Relaxed structures from a DFT study of the aqueous cleavage of the Ge-Si bond of GeH(GeH3)(SiH3)-SiH3 (a cluster model of SiGe) by HF; 3 further explicit waters

They can include metastable forms and fragments. Learned potentials proposed many of the starting structures.

The reactants' complex (1 F, 2 Ge, 17 H, 3 O and 2 Si atoms, singlet), relaxed in B3LYP-D4 in a continuum of water:
25
pbc="F F F"
Si -2.629 -0.046 -2.41
Ge -0.844 0.345 -0.868
Ge 1.28 0.419 -2.072
Si -1.198 2.39 0.315
F 0.236 -2.972 1.995
O 2.087 -2.203 0.646
O 2.165 0.264 1.676
O -0.045 -0.446 3.166
H -3.937 -0.129 -1.707
H -2.696 1.067 -3.393
H -2.417 -1.315 -3.155
H -0.803 -0.818 0.146
H 1.096 1.109 -3.44
H 2.341 1.205 -1.275
H 1.815 -1.008 -2.315
H -1.329 3.515 -0.649
H -0.053 2.678 1.218
H -2.439 2.327 1.133
H 1.009 -2.676 1.393
H 2.184 -1.249 0.932
H 1.862 -2.173 -0.298
H 1.966 0.951 1.021
H 1.338 0.156 2.206
H -0.889 -0.034 2.928
H -0.1 -1.356 2.808

The products' complex (1 F, 2 Ge, 17 H, 3 O and 2 Si atoms, singlet), relaxed in B3LYP-D4 in a continuum of water:
25
pbc="F F F"
Si -2.163 -0.375 -0.271
Ge -0.762 1.5 0.278
Ge 1.681 1.347 0.259
Si 0.177 0.535 -3.727
F -1.158 1.755 2.066
O 0.823 -2.502 -0.51
O 1.136 -1.833 2.159
O -0.899 -0.565 3.518
H -1.932 -1.47 0.699
H -1.864 -0.836 -1.647
H -3.58 0.065 -0.196
H -1.286 2.825 -0.317
H 2.262 2.699 -0.193
H 2.16 1.029 1.686
H 2.14 0.244 -0.708
H -1.077 0.234 -4.459
H -0.115 1.49 -2.627
H 1.164 1.147 -4.651
H -1.014 0.313 3.098
H 0.735 -0.713 -3.153
H 1.022 -1.703 -1.02
H 0.406 -1.371 2.641
H 0.904 -2.222 0.432
H 1.885 -1.219 2.209
H -0.644 -0.375 4.434
